Relaxed crystal structures

Bi2Se3 (R-3c), relaxed in r2SCAN+rVV10:
{"group": "R-3c", "cell": {"a": 7.388, "c": 19.638}, "sites": [["Bi", "12c", 0, 0, 0.3485], ["Se", "18e", 0.2985, 0, 0.25]]}

Bi2Se5 (P-3), relaxed in r2SCAN+rVV10:
{"group": "P-3", "cell": {"a": 7.177, "c": 14.231}, "sites": [["Bi", "6g", 0.3328, -0.0006, 0.136], ["Se", "1a", 0, 0, 0], ["Se", "2d", "1/3", "2/3", 0.0004], ["Se", "6g", 0.6626, -0.0019, 0.2451], ["Se", "6g", 0.3294, 0.0949, 0.4639]]}

Bi2Se3 (Fd-3m), relaxed in r2SCAN+rVV10:
{"group": "Fd-3m", "origin": 1, "cell": {"a": 14.37}, "sites": [["Bi", "32e", 0.8861, 0.8861, 0.8861], ["Se", "48f", 0.2084, 0, 0]]}

Bi2Se3 (P63/m), relaxed in r2SCAN+rVV10:
{"group": "P6_3/m", "cell": {"a": 16.019, "c": 4.11}, "sites": [["Bi", "6h", 0.243, -0.0656, 0.25], ["Bi", "6h", 0.4292, 0.8604, 0.75], ["Se", "6h", 0.1101, 0.8812, 0.75], ["Se", "6h", 0.2845, 0.7758, 0.25], ["Se", "6h", 0.4141, 0.0237, 0.75]]}

BiSe2 (C2/m), relaxed in r2SCAN+D4:
{"group": "C2/m", "cell": {"a": 15.871, "b": 4.195, "c": 5.916, "beta": 111.93}, "sites": [["Bi", "4i", 0.345, 0, 0.9149], ["Se", "4i", 0.2906, 0, 0.2971], ["Se", "4i", 0.9784, 0, 0.1736]]}

Bi2Se5 (Pmmn), relaxed in r2SCAN+D4:
{"group": "Pmmn", "origin": 2, "cell": {"a": 18.5, "b": 4.28, "c": 5.747}, "sites": [["Bi", "4f", 0.9063, 0.25, -0.0345], ["Se", "4f", 0.0335, 0.25, 0.7409], ["Se", "4f", 0.1501, 0.25, 0.3454], ["Se", "2a", 0.25, 0.25, 0.0833]]}

BiSe3 (P-31m), relaxed in r2SCAN+D4:
{"group": "P-31m", "cell": {"a": 7.756, "c": 5.373}, "sites": [["Bi", "2c", "1/3", "2/3", 0], ["Se", "6k", 0.3984, 0, 0.3387]]}

BiSe2 (C2/m), relaxed in r2SCAN+D4:
{"group": "C2/m", "cell": {"a": 16.632, "b": 4.116, "c": 8.069, "beta": 139.75}, "sites": [["Bi", "4i", 0.6024, 0, 0.8773], ["Se", "4i", 0.8507, 0, 0.3088], ["Se", "4i", 0.1091, 0, 0.1475]]}

BiSe2 (C2/m), relaxed in r2SCAN+rVV10:
{"group": "C2/m", "cell": {"a": 15.781, "b": 4.188, "c": 5.896, "beta": 112.12}, "sites": [["Bi", "4i", 0.3455, 0, 0.9144], ["Se", "4i", 0.2907, 0, 0.2983], ["Se", "4i", 0.9798, 0, 0.1771]]}
